Relaxed point defects in NbTaNa2S2Se2 (P-6m2)

Each is one defect in a periodic cell, named by the atoms that it adds and removes. Nearby atoms may have rearranged, and its site needn't be the most stable one. Unless it was free, the lattice is the bulk crystal's, which may come from another functional.

Nb in place of one Na atom (Na17Nb10S18Se18Ta9, charge +2, atomic moments summing to 1.8 μB), relaxed in r2SCAN:
72
Lattice="10.44 0 0 5.22 9.0413 0 0 0 14.4615" pbc="T T T"
Nb 5.217 1.008 0.002
Nb 3.477 4.021 0.001
Nb 6.959 4.023 0.001
Nb 10.438 4.016 0.031
Nb 8.692 7.039 0.033
Nb 12.185 7.04 0.034
S 3.473 2.007 1.538
S 6.953 2.007 1.536
S 5.212 5.021 1.537
S 10.43 1.931 1.587
S 8.686 5.016 1.554
S 12.182 5.02 1.554
S 10.436 8.046 1.554
S 6.877 8.076 1.587
S 13.981 8.07 1.58
Na 3.505 0.003 3.448
Na 1.75 3.028 3.445
Na 5.22 3.018 3.434
Na 8.688 3.016 3.446
Na 6.961 6.01 3.439
Na 10.439 6.026 3.435
Na 6.965 0.001 3.451
Na 3.49 6.028 3.451
Nb 5.238 9.035 3.475
Se 1.689 0.972 5.524
Se 5.229 1.012 5.538
Se 8.771 0.972 5.516
Se 3.494 4.016 5.539
Se 6.965 4.018 5.538
Se 5.231 7.105 5.516
Se 10.451 4.035 5.551
Se 8.719 7.03 5.552
Se 12.181 7.029 5.559
Ta 3.454 1.987 7.186
Ta 6.986 1.987 7.185
Ta 10.436 2.039 7.211
Ta 5.22 5.045 7.184
Ta 8.678 5.004 7.204
Ta 12.205 5.003 7.206
Ta 6.985 8.012 7.212
Ta 13.899 8.018 7.211
Ta 10.441 8.058 7.205
Se 5.231 1.03 8.847
Se 3.511 4.008 8.848
Se 6.949 4.007 8.841
Se 1.742 1.003 8.855
Se 8.713 1.006 8.859
Se 10.451 4.036 8.871
Se 5.229 7.036 8.86
Se 8.724 7.028 8.87
Se 12.178 7.028 8.864
Na 0.001 0 11.012
Na 3.491 0.001 11.002
Na 5.224 3.022 11.004
Na 8.702 3.025 11.001
Na 12.184 3.022 11.002
Na 6.97 6.026 11
Na 10.446 6.031 11.013
Na 13.913 6.023 10.997
Na 12.173 9.04 10.996
S 3.472 2.007 12.918
S 6.95 2.01 12.915
S 10.436 2.02 12.935
S 5.213 5.017 12.913
S 8.705 5.031 12.944
S 12.162 5.029 12.945
S 6.965 8.034 12.935
S 10.432 8.022 12.947
S 13.906 8.032 12.931
Nb 1.74 1.011 14.46
Nb 8.691 1.012 14.458
Nb 5.219 7.026 14.454

Nb in place of one Na atom (Na17Nb10S18Se18Ta9, charge +4), loosely relaxed in r2SCAN:
72
Lattice="10.44 0 0 5.22 9.0413 0 0 0 14.4615" pbc="T T T"
Nb 5.227 1.007 0.023
Nb 8.697 1.016 0.045
Nb 3.48 4.023 0.027
Nb 6.966 4.024 0.028
Nb 1.74 1.009 0.055
Nb 10.444 4.02 0.061
Nb 5.226 7.049 0.08
Nb 8.697 7.044 0.066
Nb 12.193 7.047 0.067
S 10.429 1.935 1.642
S 3.49 2.013 1.553
S 6.95 2.016 1.554
S 5.218 5.008 1.56
S 8.695 5.018 1.576
S 12.186 5.021 1.574
S 10.442 8.049 1.571
S 6.923 8.075 1.648
S 13.961 8.096 1.644
Na 1.755 3.033 3.448
Na 5.22 3.013 3.442
Na 10.446 6.029 3.439
Nb 5.215 8.973 3.441
Na 3.516 0.007 3.468
Na 6.925 0.02 3.463
Na 8.684 3.039 3.45
Na 3.464 5.988 3.454
Na 6.984 5.986 3.452
Se 1.665 0.967 5.474
Se 5.227 1.014 5.528
Se 8.783 0.977 5.466
Se 3.489 4.013 5.53
Se 6.961 4.014 5.522
Se 10.449 4.045 5.543
Se 8.733 7.02 5.546
Se 5.237 7.119 5.467
Se 12.161 7.024 5.552
Ta 3.444 1.975 7.163
Ta 6.989 1.985 7.161
Ta 10.431 2.048 7.178
Ta 8.664 4.993 7.189
Ta 12.213 5.001 7.193
Ta 5.218 5.055 7.157
Ta 7.005 7.998 7.176
Ta 13.887 8.01 7.17
Ta 10.433 8.08 7.195
Se 1.733 0.998 8.815
Se 5.23 1.043 8.827
Se 8.719 0.998 8.819
Se 3.516 4.005 8.818
Se 6.939 4.004 8.815
Se 5.228 7.043 8.818
Se 8.716 7.027 8.85
Se 12.182 7.034 8.838
Se 10.449 4.03 8.85
Na 0.003 0.003 11.021
Na 3.485 0 11.012
Na 6.967 0.003 11.012
Na 1.745 3.017 11.011
Na 5.222 3.026 11.028
Na 8.708 3.019 11.011
Na 3.481 6.03 11.012
Na 6.966 6.03 11.013
Na 10.448 6.027 11.017
S 6.965 2.01 12.945
S 3.47 2.004 12.954
S 10.441 2.01 12.981
S 5.219 5.047 12.968
S 8.712 5.036 12.978
S 12.165 5.032 12.978
S 6.953 8.038 12.989
S 10.44 8.019 12.975
S 13.925 8.035 12.99

Nb in place of one Na atom (Na17Nb10S18Se18Ta9, charge -2, atomic moments summing to 1.6 μB), loosely relaxed in r2SCAN:
72
Lattice="10.44 0 0 5.22 9.0413 0 0 0 14.4615" pbc="T T T"
Nb 8.729 0.981 0.019
Nb 5.221 7.08 0.024
S 3.498 2.016 1.52
S 6.967 2.009 1.536
S 10.482 2.088 1.537
S 5.223 5.032 1.531
S 8.694 5.02 1.538
S 12.178 5.016 1.531
S 10.437 8.033 1.529
S 7.057 8.023 1.553
S 13.808 7.975 1.603
Nb 15.64 9.029 2.57
Na 5.232 3.026 3.436
Na 10.448 6.035 3.444
Na 3.446 0.025 3.494
Na 6.976 0.025 3.504
Na 1.746 2.971 3.493
Na 8.715 2.959 3.487
Na 3.513 6.038 3.501
Na 6.922 6.063 3.493
Se 1.705 0.984 5.583
Se 5.217 1.007 5.577
Se 8.733 0.982 5.584
Se 3.479 4.016 5.577
Se 6.962 4.017 5.58
Se 10.44 4.019 5.588
Se 8.701 7.033 5.59
Se 12.178 7.031 5.592
Se 5.219 7.071 5.587
Ta 3.454 1.992 7.239
Ta 6.963 1.99 7.238
Ta 5.208 5.029 7.238
Ta 8.692 5.016 7.247
Ta 12.171 5.014 7.248
Ta 10.431 8.031 7.249
Ta 10.431 1.998 7.253
Ta 6.947 8.032 7.254
Ta 13.915 8.03 7.255
Se 1.738 1.004 8.922
Se 5.218 1.012 8.899
Se 8.699 1.004 8.918
Se 3.484 4.014 8.898
Se 6.957 4.016 8.895
Se 10.441 4.023 8.914
Se 5.22 7.03 8.919
Se 8.703 7.031 8.914
Se 12.178 7.031 8.915
Na 3.475 0.004 11.013
Na 6.968 0.009 11.017
Na 1.739 3.005 11.014
Na 5.235 3.025 11.012
Na 8.705 3.007 11.005
Na 3.49 6.027 11.017
Na 6.952 6.029 11.007
Na 10.446 6.033 11.02
Na 15.656 9.037 11.018
S 3.509 2.025 12.881
S 6.975 2.02 12.892
S 10.429 2.003 12.904
S 5.232 5.032 12.895
S 8.684 5.013 12.868
S 12.193 5.011 12.884
S 6.954 8.029 12.902
S 13.92 8.035 12.916
S 10.44 8.053 12.88
Nb 1.776 1.026 14.412
Nb 5.234 1.016 14.434
Nb 3.491 4.024 14.436
Nb 6.98 4.032 14.434
Nb 10.427 4.059 14.421
Nb 8.729 7.002 14.413
Nb 12.16 7.016 14.421

Nb in place of one Na atom (Na17Nb10S18Se18Ta9, charge -4, atomic moments summing to 1.5 μB), loosely relaxed in r2SCAN:
72
Lattice="10.44 0 0 5.22 9.0413 0 0 0 14.4615" pbc="T T T"
Nb 8.685 0.961 0.009
Nb 5.212 7.266 0.104
S 3.494 2.017 1.527
S 6.953 2.015 1.537
S 8.706 5.008 1.533
S 12.178 5.011 1.539
S 5.22 5.09 1.504
S 10.443 8.024 1.525
S 10.436 2.069 1.584
S 7.14 8.028 1.593
S 13.742 8.023 1.64
Nb 5.23 8.985 2.561
Na 5.222 3.065 3.38
Na 10.443 6.037 3.417
Na 3.478 0.042 3.485
Na 6.959 0.043 3.503
Na 1.74 2.963 3.457
Na 8.701 2.961 3.47
Na 3.51 6.058 3.468
Na 6.929 6.067 3.457
Se 1.703 0.98 5.569
Se 5.219 1.018 5.578
Se 8.736 0.98 5.573
Se 3.479 4.017 5.568
Se 6.957 4.017 5.574
Se 10.441 4.017 5.585
Se 8.702 7.033 5.589
Se 12.177 7.032 5.594
Se 5.22 7.08 5.571
Ta 3.45 1.992 7.24
Ta 6.971 1.992 7.244
Ta 5.209 5.037 7.236
Ta 8.69 5.014 7.246
Ta 12.171 5.012 7.248
Ta 10.432 1.994 7.25
Ta 6.943 8.033 7.253
Ta 10.429 8.035 7.251
Ta 13.923 8.033 7.254
Se 1.737 1.002 8.927
Se 5.217 1.015 8.905
Se 8.704 1.002 8.924
Se 3.484 4.016 8.898
Se 6.954 4.018 8.898
Se 10.439 4.02 8.916
Se 5.22 7.03 8.924
Se 8.701 7.031 8.918
Se 12.179 7.031 8.92
Na 3.473 0 11.042
Na 6.972 0.007 11.032
Na 1.734 2.993 11.037
Na 5.229 3.019 11.035
Na 8.709 2.987 11.03
Na 3.501 6.017 11.042
Na 6.953 6.021 11.036
Na 10.444 6.028 11.034
Na 5.225 9.016 11.045
S 3.492 2.016 12.867
S 6.967 2.015 12.88
S 10.439 1.97 12.906
S 5.233 5.024 12.868
S 8.702 4.993 12.856
S 12.187 5.004 12.864
S 6.969 8.019 12.905
S 10.45 8.04 12.861
S 13.913 8.028 12.902
Nb 1.776 0.983 14.446
Nb 5.231 1.015 14.421
Nb 3.474 4.032 14.42
Nb 6.997 4.033 14.426
Nb 10.44 4.031 14.422
Nb 8.749 6.975 14.397
Nb 12.166 6.994 14.411

Nb in place of one Na atom (Na17Nb10S18Se18Ta9, charge +1, atomic moments summing to 2.5 μB), loosely relaxed in r2SCAN:
72
Lattice="10.44 0 0 5.22 9.0413 0 0 0 14.4615" pbc="T T T"
Nb 5.224 0.996 0.006
Nb 3.482 4.015 0.011
Nb 6.963 4.012 0.008
Nb 10.444 4.003 0.041
Nb 5.225 7.025 -0.001
Nb 8.699 7.027 0.034
Nb 12.188 7.027 0.035
S 3.483 1.997 1.544
S 6.96 1.996 1.542
S 5.22 5.02 1.546
S 10.44 1.904 1.587
S 8.691 5.007 1.562
S 12.184 5.009 1.564
S 10.439 8.029 1.56
S 6.905 8.062 1.583
S 13.972 8.067 1.577
Na 5.229 3.016 3.45
Nb 0.027 0.031 3.493
Na 3.5 0 3.468
Na 1.762 3.03 3.465
Na 8.696 3.02 3.465
Na 3.488 6.029 3.462
Na 6.959 6.029 3.473
Na 10.438 6.028 3.478
Na 12.179 9.034 3.462
Se 1.691 0.987 5.524
Se 5.223 1.012 5.538
Se 8.759 0.982 5.508
Se 3.478 4.03 5.535
Se 6.965 4.03 5.534
Se 10.439 4.029 5.549
Se 5.219 7.106 5.509
Se 8.701 7.042 5.551
Se 12.181 7.043 5.552
Ta 3.47 2.011 7.184
Ta 6.964 2.009 7.183
Ta 10.431 2.022 7.215
Ta 5.213 5.036 7.18
Ta 8.69 5.025 7.202
Ta 12.175 5.026 7.201
Ta 6.958 8.034 7.214
Ta 10.433 8.043 7.203
Ta 13.909 8.04 7.21
Se 5.223 1.028 8.847
Se 3.493 4.024 8.845
Se 6.948 4.022 8.847
Se 1.746 1.019 8.86
Se 8.697 1.018 8.865
Se 10.441 4.036 8.872
Se 5.22 7.037 8.862
Se 8.705 7.04 8.871
Se 12.178 7.04 8.869
Na 3.493 0.002 10.972
Na 6.954 0 10.972
Na 1.747 3.024 10.977
Na 5.224 3.017 10.968
Na 8.705 3.019 10.983
Na 3.475 6.017 10.976
Na 6.968 6.02 10.978
Na 10.443 6.031 10.981
Na 5.226 9.039 10.976
S 3.487 2.006 12.918
S 6.951 2.005 12.915
S 10.444 2.008 12.935
S 5.217 5.016 12.921
S 8.714 5.016 12.947
S 12.165 5.016 12.948
S 6.972 8.023 12.93
S 10.441 8.013 12.943
S 13.909 8.022 12.929
Nb 1.755 0.997 14.458
Nb 8.694 1.002 14.454

Nb in place of one Na atom (Na17Nb10S18Se18Ta9, charge -1, atomic moments summing to 2.4 μB), loosely relaxed in r2SCAN:
72
Lattice="10.44 0 0 5.22 9.0413 0 0 0 14.4615" pbc="T T T"
Nb 1.741 0.991 0.023
Nb 5.233 7.078 0.04
S 3.487 2.011 1.546
S 6.953 2.015 1.54
S 5.221 5.029 1.544
S 8.706 5.021 1.521
S 12.177 5.021 1.537
S 10.442 8.026 1.528
S 10.419 2.077 1.551
S 7.046 7.99 1.571
S 13.792 7.999 1.593
Nb 15.613 9.008 2.665
Na 3.451 0.023 3.5
Na 6.956 0.021 3.52
Na 1.739 2.971 3.497
Na 5.221 3.023 3.458
Na 8.694 2.987 3.497
Na 3.493 6.033 3.516
Na 6.94 6.035 3.496
Na 10.441 6.034 3.458
Se 1.715 0.988 5.577
Se 5.22 1.009 5.573
Se 8.743 0.99 5.561
Se 3.48 4.019 5.57
Se 6.967 4.02 5.569
Se 10.445 4.023 5.577
Se 8.707 7.036 5.58
Se 12.179 7.034 5.582
Se 5.231 7.082 5.559
Ta 3.463 1.998 7.231
Ta 6.968 1.993 7.225
Ta 10.436 2.002 7.24
Ta 5.214 5.034 7.221
Ta 8.696 5.018 7.237
Ta 12.175 5.018 7.238
Ta 6.955 8.033 7.242
Ta 10.435 8.034 7.241
Ta 13.922 8.035 7.235
Se 1.745 1.007 8.906
Se 5.227 1.017 8.891
Se 8.706 1.007 8.899
Se 3.493 4.022 8.886
Se 6.958 4.017 8.884
Se 10.445 4.025 8.903
Se 5.225 7.033 8.898
Se 8.708 7.032 8.905
Se 12.187 7.037 8.901
Na 3.481 0.005 10.998
Na 6.978 0.01 10.997
Na 1.745 3.005 10.991
Na 5.221 3.025 11.013
Na 8.711 3.005 10.996
Na 3.496 6.034 10.995
Na 6.961 6.029 10.999
Na 10.451 6.035 10.999
Na 5.229 9.037 10.992
S 3.471 2.006 12.913
S 6.957 2.017 12.915
S 10.45 1.991 12.913
S 5.222 5.041 12.922
S 8.703 5.011 12.89
S 12.196 5.01 12.879
S 6.958 8.036 12.916
S 13.937 8.038 12.917
S 10.452 8.054 12.885
Nb 6.967 4.025 14.447
Nb 10.465 4.04 14.433
Nb 8.738 7.022 14.415
Nb 12.171 7.003 14.418
Nb 5.223 1.008 14.451
Nb 8.705 1.008 14.453
Nb 3.475 4.025 14.452

Nb in place of one Na atom (Na17Nb10S18Se18Ta9, charge -3, atomic moments summing to 2.4 μB), relaxed in r2SCAN:
72
Lattice="10.44 0 0 5.22 9.0413 0 0 0 14.4615" pbc="T T T"
Nb 8.736 0.978 0.006
Nb 5.204 7.068 0.013
S 3.481 2.01 1.531
S 6.968 2.002 1.531
S 5.214 5.029 1.532
S 8.698 5.025 1.525
S 12.175 5.027 1.531
S 10.44 8.032 1.533
S 10.438 2.11 1.565
S 7.049 7.979 1.591
S 13.836 7.977 1.597
Nb 0.01 0.002 2.61
Na 5.226 3.015 3.412
Na 10.44 6.032 3.431
Na 3.455 0.019 3.48
Na 6.998 0.017 3.481
Na 1.74 2.976 3.471
Na 8.703 2.971 3.475
Na 3.513 6.044 3.49
Na 6.925 6.043 3.487
Se 1.706 0.983 5.574
Se 5.224 1.005 5.573
Se 8.74 0.983 5.576
Se 3.482 4.016 5.574
Se 6.962 4.015 5.581
Se 10.443 4.019 5.589
Se 8.704 7.032 5.593
Se 12.182 7.033 5.593
Se 5.223 7.076 5.581
Ta 3.457 1.99 7.236
Ta 6.969 1.989 7.24
Ta 5.211 5.033 7.237
Ta 8.693 5.014 7.249
Ta 12.174 5.014 7.249
Ta 10.435 1.998 7.253
Ta 6.95 8.035 7.255
Ta 10.433 8.033 7.25
Ta 13.922 8.034 7.255
Se 1.742 1.007 8.922
Se 5.22 1.013 8.9
Se 8.704 1.006 8.92
Se 3.488 4.014 8.896
Se 6.957 4.017 8.898
Se 10.443 4.024 8.916
Se 5.224 7.032 8.92
Se 8.706 7.032 8.917
Se 12.182 7.033 8.916
Na 3.469 0.007 11.027
Na 6.967 0.013 11.022
Na 1.742 3.009 11.026
Na 5.228 3.017 11.03
Na 8.705 3.007 11.021
Na 3.494 6.027 11.021
Na 6.954 6.038 11.023
Na 10.446 6.033 11.029
Na 5.219 9.04 11.026
S 3.484 2.013 12.88
S 6.973 2.016 12.889
S 10.44 2 12.898
S 5.229 5.03 12.884
S 8.689 5.018 12.868
S 12.193 5.023 12.873
S 6.948 8.043 12.907
S 13.918 8.034 12.898
S 10.443 8.052 12.868
Nb 5.228 1.007 14.43
Nb 3.484 4.029 14.429
Nb 6.977 4.034 14.432
Nb 10.439 4.054 14.41
Nb 8.727 7.017 14.408
Nb 12.165 7.025 14.416
Nb 1.723 1.01 14.46

Nb in place of one Se atom (Na18Nb10S18Se17Ta9, charge -1), loosely relaxed in r2SCAN:
72
Lattice="10.44 0 0 5.22 9.0413 0 0 0 14.4615" pbc="T T T"
S 3.482 2 1.517
S 6.977 2.006 1.525
S 10.443 2.021 1.474
S 5.233 5.027 1.524
S 8.713 5.022 1.513
S 12.178 5.005 1.525
S 6.98 8.024 1.474
S 10.43 8.031 1.524
S 13.888 8.01 1.497
Na 15.629 9.016 3.194
Na 3.391 0.043 3.503
Na 6.957 0.01 3.464
Na 1.741 2.907 3.483
Na 5.234 3.013 3.461
Na 8.762 3.019 3.455
Na 3.493 6.006 3.461
Na 10.463 6.031 3.468
Na 7.004 6.063 3.452
Se 5.228 1.001 5.531
Se 8.827 1.023 5.538
Se 3.482 4.014 5.531
Se 5.299 7.117 5.524
Se 7 4.036 5.576
Se 10.463 4.033 5.597
Se 8.733 7.029 5.594
Se 12.222 7.048 5.556
Nb 1.255 0.728 5.847
Ta 3.446 1.983 7.179
Ta 6.993 1.991 7.222
Ta 5.223 5.047 7.218
Ta 12.21 5.025 7.231
Ta 10.467 8.047 7.229
Ta 13.963 8.047 7.213
Ta 8.742 5.042 7.28
Ta 10.255 2.183 7.428
Ta 7.014 7.777 7.416
Se 1.705 0.98 8.857
Se 5.216 1.02 8.858
Se 3.499 3.999 8.859
Se 6.954 4.014 8.885
Se 12.23 7.054 8.855
Se 8.637 0.966 8.977
Se 10.509 4.164 9.027
Se 5.161 6.986 8.972
Se 8.857 7.018 9.022
Na 0.011 -0.001 10.974
Na 3.46 0.033 10.96
Na 1.764 2.966 10.959
Na 5.238 3.014 10.962
Na 8.716 3.029 10.962
Na 3.456 5.986 10.994
Na 6.988 6.026 10.962
Na 12.138 9.031 10.996
Na 10.502 6.061 11.092
S 3.498 2.01 12.891
S 6.962 2.012 12.892
S 10.44 2.002 12.865
S 5.229 5.012 12.892
S 8.698 5.013 12.885
S 12.201 4.997 12.894
S 6.963 8.027 12.865
S 13.911 8.023 12.884
S 10.439 8.054 12.897
Nb 1.748 0.999 14.413
Nb 5.23 1.009 14.441
Nb 8.707 1.003 14.419
Nb 3.494 4.012 14.441
Nb 6.971 4.018 14.439
Nb 10.45 4.012 14.416
Nb 5.229 7.03 14.42
Nb 8.706 7.033 14.417
Nb 12.166 7.016 14.426

Nb in place of one Se atom (Na18Nb10S18Se17Ta9, charge -2, atomic moments summing to 0.7 μB), loosely relaxed in r2SCAN:
72
Lattice="10.44 0 0 5.22 9.0413 0 0 0 14.4615" pbc="T T T"
S 3.48 2.01 1.537
S 6.976 2.018 1.536
S 10.444 2.033 1.487
S 5.236 5.037 1.538
S 8.713 5.035 1.523
S 12.179 5.01 1.538
S 6.983 8.034 1.486
S 10.429 8.044 1.543
S 13.882 8.017 1.505
Na 15.617 9.021 3.188
Na 6.95 0.023 3.483
Na 3.378 0.055 3.545
Na 5.23 3.017 3.49
Na 8.761 3.035 3.467
Na 3.489 6.006 3.47
Na 10.469 6.04 3.47
Na 7.006 6.078 3.47
Na 1.737 2.885 3.56
Se 5.221 0.997 5.545
Se 8.819 1.034 5.531
Se 3.479 4.025 5.545
Se 5.298 7.111 5.537
Se 7.003 4.041 5.58
Se 10.46 4.065 5.59
Se 8.755 7.017 5.59
Se 12.23 7.053 5.558
Nb 1.176 0.671 5.863
Ta 3.406 1.973 7.157
Ta 6.997 2 7.229
Ta 5.233 5.048 7.232
Ta 12.193 5.043 7.245
Ta 10.474 8.025 7.242
Ta 13.96 8.058 7.216
Ta 8.754 5.054 7.291
Ta 10.273 2.236 7.411
Ta 7.069 7.751 7.412
Se 1.691 0.97 8.833
Se 5.201 1.03 8.846
Se 3.497 3.991 8.859
Se 6.958 4.013 8.908
Se 12.245 7.066 8.875
Se 8.656 0.989 8.973
Se 5.176 6.994 8.973
Se 10.509 4.176 9.058
Se 8.872 7.018 9.06
Na 1.767 2.967 10.945
Na 0.006 0.003 10.97
Na 3.459 0.047 10.953
Na 6.914 0.009 10.976
Na 5.231 3.019 10.961
Na 8.721 3.038 10.967
Na 3.464 5.985 10.988
Na 6.992 6.03 10.964
Na 10.519 6.073 11.108
S 3.497 2.021 12.895
S 6.96 2.021 12.894
S 10.444 2.01 12.871
S 5.229 5.021 12.901
S 8.701 5.022 12.892
S 12.207 5.002 12.9
S 6.963 8.039 12.87
S 13.907 8.031 12.888
S 10.443 8.07 12.903
Nb 1.751 1.01 14.424
Nb 8.705 1.014 14.426
Nb 6.973 4.028 14.448
Nb 10.452 4.021 14.425
Nb 5.23 7.041 14.429
Nb 8.708 7.046 14.424
Nb 12.16 7.02 14.433
Nb 5.225 1.021 14.451
Nb 3.494 4.018 14.455

Nb in place of one S atom (Na18Nb10S17Se18Ta9, charge +1), loosely relaxed in r2SCAN:
72
Lattice="10.44 0 0 5.22 9.0413 0 0 0 14.4615" pbc="T T T"
S 3.433 2.01 1.529
S 6.994 2.012 1.532
Nb 10.475 2.011 1.516
S 5.225 5.029 1.549
S 8.721 4.965 1.521
S 12.155 4.974 1.527
S 10.43 8.026 1.547
S 6.924 8.084 1.523
S 13.94 8.068 1.532
Na 3.468 0.005 3.477
Na 6.963 0.006 3.473
Na 5.22 2.999 3.457
Na 6.98 6.036 3.462
Na 10.44 6.006 3.483
Na 13.903 6.036 3.462
Na 1.904 3.109 3.672
Na 8.546 3.09 3.661
Na 5.21 8.862 3.671
Se 1.733 1.01 5.586
Se 5.222 1.011 5.563
Se 8.709 1.011 5.589
Se 3.519 4.041 5.615
Se 6.928 4.039 5.611
Se 10.441 4.01 5.587
Se 5.222 6.993 5.613
Se 8.7 7.034 5.566
Se 12.184 7.034 5.565
Ta 3.471 1.994 7.234
Ta 6.952 1.995 7.235
Ta 10.433 2.004 7.248
Ta 8.695 5.018 7.236
Ta 12.166 5.019 7.235
Ta 6.956 8.032 7.237
Ta 10.433 8.034 7.22
Ta 13.905 8.033 7.236
Ta 5.215 5.016 7.279
Se 1.748 1.002 8.898
Se 5.222 0.999 8.886
Se 8.696 1.002 8.898
Se 3.469 4.011 8.899
Se 6.978 4.01 8.901
Se 10.441 4.028 8.898
Se 5.222 7.05 8.901
Se 8.713 7.039 8.883
Se 12.174 7.038 8.885
Na 5.224 3.038 10.933
Na 3.5 6.021 10.934
Na 6.947 6.018 10.924
Na 0.001 0.002 10.961
Na 3.486 0.002 10.984
Na 8.705 3.01 10.96
Na 12.175 3.013 10.958
Na 10.442 6.032 10.984
Na 12.172 9.039 10.986
S 10.437 2.007 12.827
S 6.911 2.047 12.886
S 3.53 2.06 12.88
S 5.223 5.029 12.93
S 8.632 5.046 12.877
S 12.247 5.04 12.881
S 6.948 7.968 12.872
S 10.43 8.029 12.934
S 13.926 7.979 12.882
Nb 1.79 0.978 14.332
Nb 10.439 4.07 14.334
Nb 8.669 0.989 14.353
Nb 5.218 1.016 14.457
Nb 3.499 4.03 14.458
Nb 6.951 4.022 14.453
Nb 5.218 7.03 14.452
Nb 8.685 7.024 14.46
Nb 12.189 7.026 14.456

Nb in place of one S atom (Na18Nb10S17Se18Ta9, charge -1, atomic moments summing to 1.4 μB), loosely relaxed in r2SCAN:
72
Lattice="10.44 0 0 5.22 9.0413 0 0 0 14.4615" pbc="T T T"
Nb 5.207 0.992 0.002
Nb 3.443 3.993 0.008
Nb 12.164 7.026 0.001
Nb 8.712 1.012 0.091
Nb 11.115 2.401 1.205
S 8.635 5.058 1.496
S 6.96 7.958 1.498
S 10.384 8.001 1.532
S 3.343 1.988 1.575
S 6.945 2.012 1.587
S 12.096 4.911 1.569
S 5.163 4.991 1.56
S 13.916 8.02 1.584
Na 10.437 0.072 3.384
Na 5.224 2.986 3.449
Na 8.758 2.974 3.381
Na 10.396 6 3.444
Na 8.657 9.018 3.445
Na 12.166 9.031 3.441
Na 6.926 6.007 3.453
Na 13.9 6.044 3.45
Na 1.85 3.082 3.841
Se 1.743 0.98 5.611
Se 5.211 1.005 5.573
Se 8.705 1.009 5.576
Se 6.973 4.02 5.584
Se 10.419 4.033 5.612
Se 3.54 4.054 5.624
Se 5.227 7.046 5.584
Se 8.694 7.03 5.585
Se 12.175 7.024 5.573
Ta 6.952 1.991 7.234
Ta 10.431 8.03 7.237
Ta 13.902 8.036 7.234
Ta 3.475 2.005 7.255
Ta 10.43 2.001 7.251
Ta 5.24 5.034 7.264
Ta 8.691 5.02 7.259
Ta 12.176 5.017 7.255
Ta 6.954 8.027 7.259
Se 1.74 1.012 8.92
Se 5.223 0.999 8.9
Se 8.696 1.003 8.903
Se 3.495 4.027 8.917
Se 6.977 3.987 8.902
Se 10.446 4.016 8.92
Se 8.711 7.039 8.909
Se 12.176 7.037 8.9
Se 5.202 7.064 8.903
Na 6.862 5.97 10.854
Na 5.277 3 10.998
Na 10.402 6.026 11.014
Na 13.941 6.085 10.995
Na 8.682 9.011 11.014
Na 12.171 9.034 11.02
Na 10.419 0.064 11.061
Na 1.755 3.023 11.053
Na 8.743 2.961 11.059
S 8.493 5.042 12.746
S 6.876 7.849 12.747
S 3.564 2.011 12.838
S 12.228 5.093 12.837
S 5.147 4.982 12.924
S 10.449 8.04 12.898
S 13.903 8.064 12.949
S 6.976 1.981 12.951
S 10.497 2.04 13.096
Nb 1.965 0.728 14.266
Nb 10.314 4.354 14.26
Nb 8.646 7 14.374
Nb 6.899 4.012 14.453
Nb 5.185 6.987 14.454

Nb in place of one S atom (Na18Nb10S17Se18Ta9, charge -3), loosely relaxed in r2SCAN:
72
Lattice="10.44 0 0 5.22 9.0413 0 0 0 14.4615" pbc="T T T"
Nb 3.467 4.003 0.016
Nb 8.766 1.039 0.096
Nb 11.23 2.465 1.117
S 8.592 5.086 1.503
S 6.96 7.921 1.497
S 10.38 7.999 1.538
S 3.368 1.982 1.58
S 6.96 2.025 1.566
S 12.108 4.932 1.578
S 5.169 4.996 1.563
S 13.933 8.026 1.568
Na 10.478 0.191 3.242
Na 8.878 2.953 3.239
Na 5.227 2.977 3.408
Na 10.388 5.966 3.401
Na 13.893 6.049 3.415
Na 8.623 9.023 3.402
Na 12.173 9.04 3.388
Na 6.904 6.003 3.453
Na 1.818 3.055 3.83
Se 1.741 0.969 5.634
Se 5.207 1.002 5.579
Se 8.707 1.009 5.575
Se 3.535 4.05 5.626
Se 6.976 4.014 5.591
Se 10.412 4.033 5.633
Se 5.223 7.049 5.592
Se 8.69 7.026 5.598
Se 12.17 7.023 5.58
Ta 6.952 1.986 7.242
Ta 10.427 8.028 7.249
Ta 13.9 8.037 7.242
Ta 3.471 2.001 7.269
Ta 10.43 2.002 7.263
Ta 5.239 5.033 7.272
Ta 8.689 5.016 7.277
Ta 12.17 5.014 7.268
Ta 6.95 8.024 7.28
Se 1.737 1.013 8.943
Se 5.221 0.996 8.913
Se 8.696 1.002 8.917
Se 3.494 4.026 8.927
Se 6.97 3.977 8.914
Se 10.444 4.012 8.943
Se 8.71 7.037 8.929
Se 12.174 7.037 8.912
Se 5.19 7.063 8.917
Na 6.83 5.953 10.866
Na 5.278 2.982 11.041
Na 13.915 6.089 11.044
Na 10.412 0.074 11.111
Na 1.766 3.027 11.105
Na 8.75 2.953 11.111
Na 10.397 6.018 11.066
Na 8.671 9.003 11.064
Na 12.172 9.039 11.054
S 8.477 5.046 12.707
S 6.868 7.834 12.711
S 3.553 1.999 12.84
S 5.133 4.974 12.883
S 12.205 5.081 12.852
S 10.457 8.045 12.89
S 13.899 8.074 12.946
S 6.987 1.974 12.951
S 10.517 2.052 13.107
Nb 1.946 0.671 14.278
Nb 10.237 4.366 14.284
Nb 6.893 4.049 14.428
Nb 5.204 6.964 14.429
Nb 8.63 6.991 14.353
Nb 5.194 0.998 14.456
Nb 12.162 7.016 14.456
